Relaxed structures: P63/mmc WSe2(0001) on R-3m CuAlO2(01-12)

7 cells of WSe2(0001) on 4 of CuAlO2(01-12), with [1-100] along [2-1-10]; the film is strained by +1.8% and −0.8% in the plane and +0.1% along its normal. The learned potential PET-MAD placed the film on the substrate, for up to three pairs of terminations. DFT then relaxed up to 6 Å on each side of the interface, with the rest of the substrate held and the rest of the film rigid, and the same atoms of each slab alone.

The strained slab of P63/mmc WSe2(0001) alone (56 Se and 28 W atoms), relaxed in r2SCAN+rVV10:
84
Lattice="-5.6686 0 0 -2.8343 -11.7613 0 0 0 38.4" pbc="T T F"
Se -7.126 -11.409 7.646
Se -4.291 -9.729 7.646
Se -7.126 -8.049 7.646
Se -4.291 -6.369 7.646
Se -1.457 -4.689 7.646
Se -4.291 -3.009 7.646
Se -1.457 -1.328 7.646
W -3.356 -11.41 9.304
W -6.191 -9.729 9.304
W -3.356 -8.049 9.304
W -6.191 -6.369 9.304
W -3.356 -4.689 9.304
W -6.191 -3.009 9.304
W -3.356 -1.329 9.304
Se -7.126 -11.409 10.961
Se -4.291 -9.729 10.961
Se -7.126 -8.049 10.961
Se -4.292 -6.369 10.961
Se -1.457 -4.689 10.961
Se -4.292 -3.009 10.961
Se -1.457 -1.329 10.961
Se -5.224 -11.413 14.21
Se -2.389 -9.733 14.21
Se -5.224 -8.052 14.21
Se -2.389 -6.372 14.21
Se -5.224 -4.692 14.21
Se -2.389 -3.012 14.21
Se -5.223 -1.332 14.21
W -3.322 -11.413 15.871
W -6.157 -9.733 15.871
W -3.322 -8.053 15.871
W -6.157 -6.373 15.871
W -3.322 -4.692 15.871
W -6.157 -3.012 15.871
W -3.322 -1.332 15.871
Se -5.223 -11.413 17.534
Se -2.389 -9.732 17.534
Se -5.223 -8.052 17.534
Se -2.389 -6.372 17.534
Se -5.223 -4.692 17.534
Se -2.389 -3.012 17.534
Se -5.223 -1.331 17.534
Se -3.325 -11.42 20.756
Se -6.16 -9.74 20.756
Se -3.325 -8.06 20.756
Se -6.16 -6.38 20.756
Se -3.325 -4.7 20.756
Se -6.16 -3.019 20.756
Se -3.325 -1.339 20.756
W -5.227 -11.42 22.416
W -2.393 -9.739 22.416
W -5.227 -8.059 22.416
W -2.393 -6.379 22.416
W -5.227 -4.699 22.416
W -2.393 -3.019 22.416
W -5.227 -1.339 22.416
Se -3.325 -11.42 24.077
Se -6.16 -9.74 24.077
Se -3.325 -8.06 24.077
Se -6.16 -6.38 24.077
Se -3.325 -4.7 24.077
Se -6.16 -3.019 24.077
Se -3.325 -1.339 24.077
Se -5.236 -11.411 27.396
Se -2.402 -9.731 27.396
Se -5.236 -8.051 27.396
Se -2.402 -6.371 27.396
Se -5.236 -4.691 27.396
Se -2.402 -3.011 27.396
Se -5.236 -1.33 27.396
W -3.336 -11.411 29.05
W -6.17 -9.731 29.05
W -3.336 -8.051 29.05
W -6.17 -6.371 29.05
W -3.336 -4.691 29.05
W -6.17 -3.01 29.05
W -3.336 -1.33 29.05
Se -5.232 -11.412 30.709
Se -2.398 -9.731 30.709
Se -5.232 -8.051 30.709
Se -2.398 -6.371 30.709
Se -5.232 -4.691 30.709
Se -2.398 -3.011 30.709
Se -5.232 -1.33 30.709
